Relaxed structures: Ti3Cd on amorphous Al2O3

The learned potential PET-MAD made the oxide and the electrode by melting and quenching. DFT then relaxed the atoms toward forces of 0.1 eV/Å.

A periodic stack of oxide and electrode (Al58Cd16O87Ti49), relaxed in r2SCAN:
210
Lattice="10.5 0 0 0 10.5 0 0 0 27.9191" pbc="T T T"
O 9.235 5.816 0.021
O 9.127 2.482 0.102
O 1.009 6.843 0.145
Al 1.854 3.052 0.276
Al 4.97 1.372 0.509
O 3.624 2.559 0.464
O 6.71 6.689 0.512
Al 8.591 10.126 0.586
O 0.465 4.111 0.728
O 9.093 8.34 0.761
O 2.164 9.514 1.046
Al 5.287 5.786 1.13
O 1.29 1.562 1.317
Al 0.098 5.682 1.429
O 3.642 6.372 1.389
Al 7.592 7.813 1.517
O 7.035 9.415 1.581
Al 9.159 2.405 1.893
O 8.648 0.706 2.005
O 5.903 1.419 2.012
O 7.809 3.509 2.383
O 5.832 5.147 2.645
O 1.215 6.316 2.681
Al 6.991 0.14 2.826
Al 2.219 9.563 2.78
O 9.456 5.582 2.889
Al 2.895 6.506 2.989
Al 1.18 1.4 3.091
Al 7.698 5.219 3.108
O 7.478 7.109 3.104
Al 6.454 2.648 3.165
O 10.342 2.626 3.207
O 0.593 10.156 3.348
O 2.917 0.566 3.406
O 2.918 8.178 3.688
O 7.289 1.383 4.149
O 3.344 5.276 4.112
Al 0.137 6.244 4.112
O 5.182 3.167 4.207
O 6.205 9.52 4.175
Al 5.147 4.99 4.406
Al 6.688 7.815 4.485
O 7.248 4.804 4.759
O 1.512 2.03 4.882
Al 0.18 3.201 4.891
O 0.186 7.787 4.909
O 5.41 6.721 4.971
Al 0.213 9.526 4.968
O 0.769 4.87 5.067
Al 2.765 0.855 5.169
Al 2.849 8.357 5.517
O 1.899 9.838 5.697
Al 5.51 10.182 5.736
O 4.402 1.128 5.846
Al 8.004 1.411 5.778
O 9.194 2.834 5.785
O 9.36 10.348 5.792
Al 2.641 4.99 5.881
O 7.666 7.88 5.943
Al 5.133 2.829 5.959
Al 7.934 4.084 6.21
O 4.499 4.492 6.19
O 4.469 8.821 6.216
O 2.969 6.78 6.315
O 6.811 2.714 6.511
O 6.992 0.076 6.614
Al 4.752 6.99 6.614
Al 8.256 9.347 6.766
O 8.405 5.327 7.298
Al 7.693 6.883 7.522
O 5.934 6.783 7.882
O 8.42 8.397 8.228
Cd 1.898 3.656 8.296
Cd 1.795 6.493 9.319
Cd 9.528 5.079 9.56
Cd 0.171 1.65 9.697
Ti 5.812 6.544 9.918
Cd 4.204 9.113 9.853
Cd 3.131 1.346 10.034
Ti 8.049 8.525 10.187
Cd 3.777 4.44 10.537
Cd 6.736 3.664 10.679
Cd 1.249 9.425 10.707
Cd 6.138 0.465 11.084
Ti 3.497 7.011 11.603
Ti 8.966 0.492 11.674
Ti 1.396 3.16 11.81
Ti 8.02 6.172 11.858
Ti 0.486 5.744 11.983
Ti 5.991 8.123 12.015
Ti 9.29 3.412 12.095
Ti 9.511 8.362 12.281
Cd 4.226 2.495 12.505
Ti 3.639 10.031 12.643
Ti 5.576 5.425 12.805
Ti 1.02 0.724 13.158
Ti 6.925 2.342 13.187
Ti 1.602 8.21 13.254
Ti 2.803 5.129 13.575
Ti 7.472 9.721 13.741
Ti 9.103 1.583 14.153
Ti 4.216 7.652 14.237
Ti 9.712 6.649 14.28
Ti 0.543 3.932 14.383
Ti 8.067 4.446 14.573
Ti 7.104 7.163 14.746
Ti 10.099 9.397 14.723
Ti 5.251 0.642 14.876
Ti 2.911 2.12 14.903
Ti 5.476 3.563 15.089
Ti 2.619 9.629 15.16
Ti 1.662 6.754 15.618
Ti 0.53 1.394 15.899
Ti 2.709 4.445 16.301
Ti 5.079 6.198 16.3
Ti 7.462 1.919 16.365
Ti 5.429 9.038 16.484
Ti 8.283 9.417 16.547
Ti 8.915 6.697 16.993
Ti 9.744 3.813 17.096
Ti 2.761 0.237 17.162
Ti 4.848 2.212 17.239
Ti 0.517 8.675 17.284
Ti 7.01 4.592 17.426
Ti 3.244 7.882 17.577
Ti 1.816 2.537 17.983
Ti 9.769 0.845 18.072
Ti 1.245 5.828 18.461
Ti 6.517 7.285 18.533
Cd 4.199 4.742 18.557
Cd 6.976 0.081 18.658
Ti 7.532 2.744 19.181
Ti 8.944 5.52 19.327
Cd 4.358 10.315 19.296
Ti 9.056 8.538 19.38
Cd 1.373 10.157 19.577
Cd 10.326 3.042 19.861
Al 6.33 5.044 20.446
O 1.815 5.898 20.427
O 6.024 7.028 20.398
O 9.637 7.017 20.752
O 6.703 3.244 20.864
O 4.635 4.77 20.902
O 7.918 8.824 21.267
Al 6.919 10.283 21.3
Al 3.254 5.583 21.451
O 7.819 5.442 21.573
Al 0.575 6.418 21.588
Al 9.122 4.185 21.934
Al 5.379 7.81 21.863
Al 8.194 7.203 21.983
O 3.816 7.139 22.133
O 5.355 9.589 22.181
Al 6.559 2.769 22.519
O 7.161 0.961 22.657
O 1.251 7.548 22.739
O 10.415 5.138 22.751
O 4.786 2.088 22.95
O 8.449 2.996 23.014
O 2.571 5.147 23.043
O 6.543 7.129 23.092
Al 4.717 0.305 23.31
O 9.031 7.469 23.544
Al 2.825 6.899 23.668
O 2.969 0.631 23.8
Al 8.429 1.448 23.885
Al 3.221 2.443 23.89
O 6.147 3.922 23.944
O 1.578 3.02 24.07
Al 1.068 4.795 24.111
Al 6.069 5.677 24.147
Al 0.191 7.641 24.204
O 3.389 8.526 24.483
O 0.63 9.337 24.618
O 4.488 6.261 24.709
O 9.934 1.177 24.828
Al 7.815 7.881 24.846
O 8.14 9.814 24.809
Al 2.288 9.856 24.808
O 5.371 0.536 24.943
O 1.357 6.417 24.923
Al 5.69 2.4 25.098
O 7.413 1.903 25.257
Al 0.515 2.457 25.36
O 4.034 3.018 25.372
O 7.199 6.24 25.443
Al 4.608 7.779 25.553
Al 9.774 9.969 25.59
O 10.423 4.08 25.666
O 6.19 8.545 25.697
Al 6.683 10.262 25.825
O 9.46 7.981 25.909
O 2.308 10.13 26.546
O 1.325 2.003 26.825
O 7.836 4.031 26.81
Al 7.617 2.247 27.03
Al 4.22 3.643 27.05
O 5.772 2.376 27.105
Al 7.062 5.539 27.052
O 3.651 7.666 27.064
O 7.519 0.381 27.276
Al 9.6 4.135 27.273
O 2.697 4.593 27.33
O 10.116 10.276 27.355
O 5.343 4.964 27.481
Al 9.948 7.393 27.463
Al 2.646 6.307 27.718
Al 3.366 9.317 27.701
Al 1.22 0.427 27.808
O 4.748 10.268 27.884

A periodic stack of oxide and electrode (Al58Cd16O87Ti49), relaxed in r2SCAN:
210
Lattice="10.5 0 0 0 10.5 0 0 0 27.2938" pbc="T T T"
O 2.239 1.762 0.235
O 7.091 2.599 0.257
O 6.754 7.685 0.478
Al 8.187 1.296 0.807
O 2.107 9.79 0.791
Al 2.041 7.963 0.901
O 5.041 3.74 1.034
Al 0.232 9.997 0.971
Al 6.835 4.313 1.098
O 3.976 7.972 1.052
O 0.169 3.251 1.175
Al 1.315 4.767 1.312
Al 2.334 0.832 1.696
O 0.34 8.343 1.699
O 2.039 6.453 1.86
O 10.238 5.44 2.007
O 6.433 5.742 2.216
Al 7.077 7.365 2.254
O 0.738 0.59 2.432
O 8.561 0.775 2.398
Al 9.572 3.864 2.399
Al 4.037 3.442 2.453
O 7.832 3.832 2.462
O 2.486 4.198 2.565
O 3.608 1.665 2.724
Al 10.412 7.01 2.755
Al 4.259 8.143 2.784
O 5.982 8.541 3.043
O 8.652 7.422 3.079
Al 9.889 1.104 3.485
Al 2.415 5.696 3.608
O 3.519 9.545 3.631
O 9.878 2.863 3.815
O 4.977 4.061 3.843
Al 6.775 4.734 3.788
O 3.892 6.761 3.871
Al 4.083 0.71 4.112
O 0.982 6.6 4.164
O 5.818 0.612 4.533
Al 6.245 9.381 4.637
O 6.661 6.354 4.736
O 8.999 5.335 4.756
Al 8.375 6.999 4.875
O 7.257 3.465 5.005
O 9.898 0.378 5.096
O 2.46 4.423 5.135
Al 9.049 3.675 5.2
Al 5.048 6.799 5.286
O 7.729 8.828 5.253
Al 4.17 4.126 5.501
Al 3.238 9.202 5.499
Al 6.481 2.002 5.613
O 4.946 8.557 5.609
O 3.216 0.497 5.654
O 9.778 7.736 5.795
Al 0.869 6.987 5.918
Al 9.271 9.416 5.885
O 4.795 2.552 6.044
O 2.069 8.21 6.141
O 10.232 3.042 6.404
O 4.641 5.548 6.386
O 7.814 1.439 6.493
Al 1.316 4.024 6.564
Al 9.512 1.356 6.875
O 0.939 5.658 7.049
Al 3.587 1.611 7.066
O 2.412 2.93 7.453
O 9.577 10.104 7.456
Cd 4.983 6.181 8.589
Cd 4.761 0.313 9.087
Cd 2.038 10.066 9.093
Cd 1.246 6.885 9.316
Cd 8.164 5.572 9.398
Ti 9.372 9.87 9.363
Cd 8.716 2.246 9.496
Ti 2.708 2.541 9.542
Cd 5.704 3.188 9.471
Cd 6.612 8.667 9.597
Cd 0.069 4.314 10.644
Cd 3.387 5.133 10.797
Ti 3.771 8.279 10.845
Ti 0.485 1.305 10.899
Ti 6.579 0.821 11.209
Ti 6.032 6.259 11.206
Ti 0.666 8.913 11.224
Ti 8.674 7.678 11.502
Ti 7.547 3.675 11.59
Ti 3.269 0.753 11.739
Ti 9.088 10.376 12.14
Ti 4.83 3.092 12.209
Ti 1.906 3.022 12.323
Ti 1.564 6.492 12.438
Ti 6.161 8.742 12.473
Ti 9.438 2.552 13.08
Ti 9.465 5.488 13.089
Ti 2.512 9 13.17
Ti 4.293 7.048 13.316
Ti 6.326 4.986 13.592
Ti 0.872 0.629 13.662
Ti 6.79 1.926 13.719
Ti 10.287 8.17 13.736
Ti 4.755 0.044 13.945
Ti 3.275 4.708 14.051
Ti 7.705 7.157 14.425
Ti 7.797 9.907 14.415
Ti 3.232 2.143 14.511
Ti 0.662 3.827 14.806
Ti 8.325 4.135 15.208
Ti 2.094 6.972 15.211
Ti 5.432 8.457 15.5
Ti 8.93 1.545 15.655
Ti 5.502 3.356 15.722
Ti 2.864 9.675 15.826
Ti 5.038 5.75 15.947
Ti 9.914 6.255 15.957
Ti 10.424 9.179 16.128
Ti 6.29 0.723 16.225
Cd 1.123 1.38 16.612
Ti 2.749 4.362 16.674
Ti 7.737 8.774 16.808
Ti 7.451 6.004 17.212
Ti 10.114 3.648 17.371
Cd 3.849 1.789 17.453
Ti 3.6 7.067 17.573
Cd 7.438 2.985 17.943
Ti 9.174 0.281 18.05
Cd 4.742 9.677 18.025
Cd 1.026 6.08 18.339
Cd 1.392 9.049 18.369
Ti 5.073 4.762 18.556
Ti 9.022 7.871 18.803
Ti 6.076 7.482 19.021
Ti 9.097 4.974 19.412
Al 3.267 0.713 20.089
O 4.6 2.003 20.241
O 7.424 0.864 20.29
O 7.667 8.337 20.298
O 2.058 9.977 20.376
O 9.859 0.853 20.516
Al 8.732 2.283 20.544
O 4.739 4.588 20.535
O 10.022 3.679 20.603
O 2.213 2.172 20.748
Al 8.476 9.947 20.785
Al 5.826 1.017 20.982
O 4.658 10.169 20.986
Al 3.675 3.25 21.093
O 5.244 7.309 21.063
Al 8.233 6.838 21.214
Al 0.606 10.301 21.193
Al 1.06 3.358 21.369
O 9.99 8.963 21.512
Al 5.496 5.682 21.648
O 2.329 4.565 21.686
O 7.233 5.342 21.795
Al 4.571 8.691 21.898
O 8.386 2.627 22.389
O 6.087 1.596 22.595
O 8.139 10.204 22.559
O 0.985 0.145 22.944
O 3.977 3.105 22.913
Al 8.161 4.31 22.908
O 8.124 7.522 22.871
O 3.162 8.71 23.031
O 0.675 2.944 23.085
Al 3.226 4.674 23.192
Al 9.258 8.877 23.188
O 4.776 5.582 23.329
Al 7.701 1.208 23.42
O 5.557 8.938 23.39
O 9.567 5.032 23.738
Al 1.69 9.256 23.797
Al 0.375 1.449 23.959
Al 5.084 2.122 23.973
Al 6.963 8.151 24.047
O 0.253 8.305 24.136
Al 0.514 4.229 24.284
Al 4.154 9.516 24.433
O 4.007 0.82 24.5
O 9.271 0.98 24.528
O 7.276 4.43 24.457
O 2.078 5.116 24.466
O 6.576 1.236 24.899
Al 5.653 5.224 24.929
O 8.243 9.044 24.887
O 6.562 6.867 25.215
O 1.376 1.724 25.349
O 2.509 9.655 25.313
O 5.031 3.508 25.372
Al 8.757 4.783 25.502
O 10.15 3.676 25.764
Al 0.098 7.768 25.835
O 5.164 9.122 25.927
Al 8.974 10.368 25.946
Al 2.861 0.869 26.007
O 9.334 6.543 26.002
Al 2.607 5.731 26.108
O 4.346 6.182 26.125
Al 6.022 0.173 26.205
O 1.654 7.214 26.531
Al 7.709 6.851 26.577
O 10.152 9.229 26.686
O 4.688 1.097 26.943
Al 0.643 2.519 26.911
Al 5.385 2.703 26.928
O 1.954 4.453 27.028
O 7.567 5.114 26.962
Al 5.061 7.661 26.959
O 7.536 10.484 27.069
O 9.836 1.067 27.268

A periodic stack of oxide and electrode (Al58Cd16O87Ti49), relaxed in r2SCAN:
210
Lattice="10.5 0 0 0 10.5 0 0 0 28.2344" pbc="T T T"
O 2.859 6.025 0.054
O 8.332 8.181 0.151
O 0.078 10.191 0.245
O 5.761 7.284 0.54
O 6.006 10.418 0.53
O 8.196 1.625 0.578
Al 6.584 5.768 0.829
Al 6.65 8.753 0.833
Al 9.461 6.989 0.905
Al 9.685 0.864 1.08
Al 2.27 1.314 1.54
Al 3.598 5.813 1.649
Al 1.97 8.522 1.648
O 5.233 4.973 1.775
O 8.112 6.16 1.819
Al 7.075 0.756 1.914
O 0.476 7.401 1.897
O 0.529 1.631 2.042
O 3.078 2.627 2.23
O 2.338 10.163 2.346
O 3.297 7.492 2.417
O 6.862 9.383 2.532
O 6.173 2.072 2.568
O 2.276 5.087 2.605
O 8.827 0.501 2.653
Al 5.623 3.633 3.003
Al 1.016 6.177 3.188
Al 8.249 5.748 3.531
Al 10.155 1.148 3.568
Al 2.631 3.522 3.632
O 10.009 5.315 3.596
O 7.072 4.405 3.897
Al 2.356 0.079 4.1
O 4.29 4.044 4.157
Al 3.571 7.627 4.248
Al 6.823 8.745 4.159
O 8.031 7.361 4.318
O 1.672 7.22 4.459
O 5.421 7.702 4.47
O 0.597 10.408 4.509
O 2.69 1.734 4.62
O 9.785 2.481 4.621
O 3.363 9.347 4.828
O 1.534 4.244 4.935
Al 10.254 4.194 5.03
O 6.89 9.963 5.569
Al 7.201 4.104 5.702
O 8.701 5.193 5.731
O 3.756 6.439 5.713
O 5.401 2.165 5.794
Al 4.255 4.738 5.762
Al 8.562 7.001 5.993
Al 3.707 1.965 6.066
O 10.014 7.977 6.121
Al 0.192 9.658 6.119
Al 5.457 7.015 6.183
Al 1.223 7.259 6.185
O 5.893 5.176 6.275
Al 6.651 1.136 6.369
Al 9.543 2.097 6.407
O 7.823 2.526 6.372
O 3.291 3.605 6.738
Al 3.388 9.442 6.653
O 0.03 3.459 6.797
O 7.123 7.549 6.845
O 1.704 8.883 6.762
O 9.841 0.462 6.859
Al 1.611 4.227 6.92
O 3.36 0.604 7.06
O 4.843 8.529 7.076
O 1.234 5.896 7.185
Al 6.511 9.181 7.32
O 6.558 0.323 7.959
Cd 9.893 0.527 9.234
Cd 10.201 6.444 9.344
Cd 3.207 0.697 9.377
Cd 4.03 3.482 9.586
Cd 0.888 3.572 9.923
Cd 6.981 4.092 9.975
Cd 4.31 8.419 10.037
Ti 6.507 0.47 10.079
Cd 7.391 7.28 10.155
Ti 2.475 6.09 10.311
Cd 1.446 8.859 10.558
Ti 4.734 5.691 11.278
Ti 8.72 2.069 11.351
Ti 9.311 4.779 11.472
Ti 8.772 9.824 11.452
Cd 1.065 1.19 11.554
Ti 4.123 0.397 11.928
Ti 9.835 7.518 12.003
Ti 5.55 2.981 12.115
Ti 2.824 3.735 12.137
Ti 6.068 8.773 12.189
Ti 1.339 6.031 12.728
Ti 6.855 5.846 12.757
Ti 6.938 0.677 12.899
Ti 3.543 7.618 12.902
Ti 1.646 9.623 13.381
Cd 0.294 3.339 13.534
Ti 7.943 3.211 13.635
Ti 9.713 0.626 13.898
Ti 8.219 8.605 13.946
Ti 2.643 1.628 13.981
Ti 9.214 5.801 13.967
Ti 4.318 4.885 14.11
Ti 4.385 9.834 14.335
Ti 5.313 2.204 14.783
Ti 5.675 7.222 14.781
Ti 0.356 7.726 14.77
Ti 1.82 5.125 15.374
Ti 6.711 4.595 15.456
Ti 2.996 7.679 15.742
Ti 6.769 9.742 15.836
Ti 7.922 1.763 15.924
Ti 1.973 10.386 15.993
Ti 9.65 4.365 16.147
Ti 8.284 7.327 16.129
Ti 0.312 1.948 16.313
Ti 9.568 9.8 16.363
Ti 3.288 2.8 16.505
Ti 4.596 0.384 16.967
Ti 4.323 5.224 17.03
Ti 0.548 6.875 17.248
Cd 5.436 7.892 17.733
Ti 7.768 5.345 17.806
Ti 1.351 4.162 17.938
Ti 6.113 2.973 18.008
Ti 7.434 0.236 18.256
Ti 8.987 2.773 18.323
Ti 2.126 1.379 18.351
Cd 2.453 8.976 18.375
Cd 8.247 8.039 18.756
Cd 10.25 0.032 19.039
Ti 2.867 6.255 19.25
Ti 3.658 3.684 19.345
O 7.493 1.894 19.394
Ti 5.78 5.449 19.516
Cd 9.938 5.452 19.541
Al 8.23 9.392 20.994
Al 7.746 1.895 21.157
O 2.809 6.496 21.295
O 3.581 3.64 21.423
O 6.325 5.75 21.465
O 9.871 8.663 21.487
O 2.275 9.581 21.63
O 7.165 0.245 21.694
O 4.444 1.005 21.72
O 6.553 3.092 21.693
Al 0.477 10.057 21.732
O 1.17 1.397 21.766
O 4.894 8.549 21.824
O 9.034 2.845 21.896
Al 4.918 2.709 22.099
Al 3.13 8.099 22.051
Al 2.748 0.718 22.164
Al 2.629 4.932 22.207
Al 6.08 7.274 22.314
O 7.615 8.147 22.334
Al 5.555 10.192 22.271
Al 7.466 4.544 22.361
Al 0.177 2.688 22.482
O 8.967 5.622 22.517
Al 9.221 7.394 22.497
O 0.955 4.368 22.655
O 0.438 9.896 23.564
Al 10.345 5.373 23.67
O 0.024 7.138 23.709
O 2.706 7.82 23.741
O 4.928 2.646 23.846
O 3.384 5.112 23.809
O 2.749 0.926 23.912
O 7.006 4.631 24.034
O 5.557 7.062 23.987
O 5.277 10.261 23.99
O 0.164 2.203 24.189
Al 1.051 8.393 24.526
Al 1.14 0.638 24.695
Al 3.789 6.706 24.748
Al 4.29 1.208 24.783
Al 4.304 3.965 24.877
Al 6.465 5.9 25.046
O 10.168 4.779 25.298
Al 5.434 9.31 25.53
O 1.709 9.642 25.668
O 3.549 2.667 25.807
Al 10.49 3.005 25.81
O 4.917 5.359 25.765
O 7.923 6.428 25.996
O 2.1 6.63 26.003
O 4.31 7.996 26.044
O 7.036 9.043 26.052
O 10.09 8.436 26.2
O 4.667 0.255 26.264
O 0.93 1.478 26.333
Al 8.383 8.127 26.535
O 8.939 3.2 26.682
Al 8.887 5.053 26.71
Al 2.337 2.334 26.98
O 1.342 3.795 27.057
Al 0.78 9.403 27.13
Al 1.368 5.529 27.23
Al 3.152 7.471 27.219
O 5.903 2.436 27.496
Al 7.527 2.876 27.741
Al 4.979 1.032 27.797
O 10.15 5.911 27.838
O 7.476 4.691 27.973
O 2.14 8.601 28.131
O 3.124 1.318 28.208

A periodic stack of oxide and electrode (Al58Cd16O87Ti49), relaxed in r2SCAN:
210
Lattice="10.5 0 0 0 10.5 0 0 0 27.467" pbc="T T T"
O 7.633 3.048 0.017
O 8.031 0.325 0.443
Al 4.556 5.127 0.375
Al 7.354 6.921 0.414
O 4.962 3.333 0.524
O 5.582 6.504 0.559
O 2.847 5.235 0.852
O 4.314 0.611 0.96
O 3.428 8.402 1.008
Al 1.782 7.437 1.118
O 0.29 6.229 1.226
O 6.747 8.602 1.227
Al 2.603 10.031 1.221
Al 0.501 1.965 1.34
Al 6.539 3.265 1.408
Al 5.027 8.002 1.724
O 1.335 3.383 1.819
O 1.107 9.013 1.849
O 1.889 0.996 1.93
Al 8.106 0.831 2.082
O 8.122 6.815 2.115
O 6.578 1.707 2.3
O 9.611 1.717 2.407
Al 1.827 4.996 2.441
Al 5.114 0.7 2.545
O 6.418 4.593 2.462
Al 9.744 6.24 2.661
O 2.237 6.733 2.752
Al 7.829 8.444 2.847
Al 2.491 2.389 3.031
O 5.083 9.483 2.962
O 4.879 6.94 3.228
O 8.105 10.086 3.201
O 3.072 4.069 3.415
O 4.045 1.603 3.593
O 0.276 5.124 3.592
Al 0.552 8.973 3.576
Al 6.217 5.798 3.71
O 9.687 7.759 3.683
Al 10.13 1.488 4.098
Al 3.16 7.242 4.214
O 1.275 2.054 4.279
O 7.099 8.05 4.477
O 1.976 8.623 4.517
Al 5.591 9.031 4.647
O 10.346 10.287 4.551
O 7.748 5.645 4.778
Al 3.686 4.452 5.04
O 8.81 2.099 5.077
O 5.367 5 5.123
O 5.809 0.209 5.208
Al 0.795 5.168 5.316
O 2.543 5.811 5.277
Al 8.722 7.215 5.258
Al 4.481 1.563 5.384
O 4.182 8.323 5.443
Al 7.263 1.236 5.61
O 6.109 2.573 5.636
Al 6.924 4.203 5.694
O 3.382 2.965 5.92
O 3.017 0.56 5.997
Al 1.77 2.05 6.016
O 10.211 6.355 5.986
Al 2.753 9.31 6.004
O 0.655 3.645 6.213
Al 9.706 10.284 6.281
O 9.352 8.541 6.421
O 0.27 1.207 6.742
O 8.134 0.373 6.824
Al 9.626 2.835 6.836
O 8.145 3.881 6.892
Al 0.153 7.579 7.25
O 1.595 8.693 7.204
Cd 8.082 4.974 8.875
Cd 7.444 10.26 8.904
Cd 4.837 8.81 8.985
Ti 2.02 8.461 9.224
Cd 0.367 5.91 9.297
Cd 1.127 0.731 9.351
Cd 9.857 2.991 9.753
Cd 3.169 5.978 10.19
Cd 6.565 6.926 10.204
Cd 9.518 8.428 10.152
Cd 3.721 3.159 10.492
Ti 3.86 0.239 10.782
Ti 9.316 0.556 11.221
Ti 6.774 9.454 11.514
Cd 6.534 2.042 11.559
Ti 1.043 4.353 11.625
Ti 8.821 5.68 11.633
Ti 4.059 8.132 11.812
Ti 1.674 1.729 11.931
Cd 5.55 4.861 11.902
Ti 0.896 7.04 11.858
Ti 1.652 9.516 11.864
Ti 9.373 2.925 12.74
Ti 9.126 8.403 13.089
Ti 6.469 7.266 13.272
Ti 4.948 10.345 13.266
Ti 4.072 2.668 13.368
Ti 2.787 5.579 13.401
Ti 0.02 0.48 13.576
Ti 7.827 0.586 13.562
Ti 10.404 5.536 13.797
Ti 7.526 4.431 14.011
Ti 2.481 0.388 14.186
Ti 1.439 3.179 14.286
Ti 1.189 8.007 14.46
Ti 5.046 5.29 14.816
Ti 4.007 8.082 14.768
Ti 6.721 9.167 15.224
Ti 6.151 2.227 15.277
Ti 8.983 2.534 15.441
Ti 8.398 6.711 15.456
Ti 9.638 9.817 15.686
Ti 4.32 0.355 15.998
Ti 2.582 5.981 16.04
Ti 3.71 3.149 16.059
Ti 0.062 4.691 16.407
Ti 1.031 1.553 16.459
Ti 1.651 9.504 16.719
Ti 6.899 4.206 16.761
Ti 6.052 6.927 16.801
Ti 0.03 7.402 16.998
Ti 7.636 0.722 17.124
Ti 8.143 8.631 17.612
Ti 3.625 7.908 17.66
Ti 5.566 9.764 18.026
Ti 5.181 1.994 18.192
Ti 10.079 0.099 18.333
Cd 9.212 2.916 18.261
Cd 4.542 5.086 18.284
Ti 8.546 5.92 18.275
Cd 2.263 3.062 18.537
Ti 2.972 0.287 18.637
Cd 1.602 5.817 18.729
Ti 5.855 7.643 19.504
Ti 7.629 10.287 19.762
Al 9.426 7.855 20.093
O 8.808 6.12 20.203
O 10.142 0.345 20.446
O 2.555 0.13 20.578
Al 1.009 9.838 20.918
O 7.624 1.383 21.047
Al 3.556 1.626 21.042
O 0.556 8.112 20.976
O 8.207 8.766 21.136
Al 9.146 4.789 21.326
O 4.94 2.844 21.353
Al 9.323 1.516 21.456
O 10.046 3.133 21.503
O 5.619 7.649 21.489
O 0.591 5.512 21.567
O 2.536 3.042 21.723
Al 6.602 2.588 21.792
O 7.488 4.072 21.827
Al 1.651 6.969 22.007
Al 1.08 3.893 22.073
Al 3.979 4.133 22.244
O 3.071 5.717 22.225
O 3.071 8.163 22.231
Al 7.037 8.298 22.325
Al 4.406 6.91 22.615
O 1.202 10.191 22.692
O 3.855 0.767 22.8
O 5.388 5.264 22.798
O 8.951 5.548 22.894
Al 2.931 9.759 22.938
O 9.137 0.783 23.142
Al 7.202 5.34 23.206
O 6.396 1.824 23.446
O 7.215 7.107 23.595
O 6.652 9.475 23.61
O 0.78 4.268 23.79
Al 10.356 5.834 23.82
O 0.951 7.235 23.784
Al 0.156 0.345 23.911
Al 7.488 0.5 23.896
Al 4.681 1.831 23.978
O 4.157 3.503 23.966
O 4.802 6.98 24.471
O 0.876 1.755 24.749
Al 4.936 5.071 24.676
O 2.924 9.216 24.666
Al 6.304 7.996 24.91
O 6.741 4.778 24.971
Al 0.192 3.373 25.159
Al 1.358 8.325 25.194
O 0.387 9.841 25.329
O 9.557 5.658 25.35
O 9.011 2.992 25.464
O 7.766 0.426 25.609
O 4.484 1.152 25.629
Al 3.93 9.933 25.928
Al 8.129 4.457 26.081
O 5.495 9.23 26.139
O 3.941 4.882 26.162
Al 1.222 0.865 26.258
O 7.544 7.95 26.335
O 0.76 4.386 26.549
Al 8.535 1.659 26.697
O 1.167 7.351 26.696
O 2.493 2.419 26.877
Al 2.42 4.189 26.922
Al 10.324 5.961 26.939
Al 7.126 9.616 26.932
O 2.443 10.271 26.918
O 10.37 1.482 27.245
Al 4.137 1.92 27.235
O 8.47 5.591 27.43
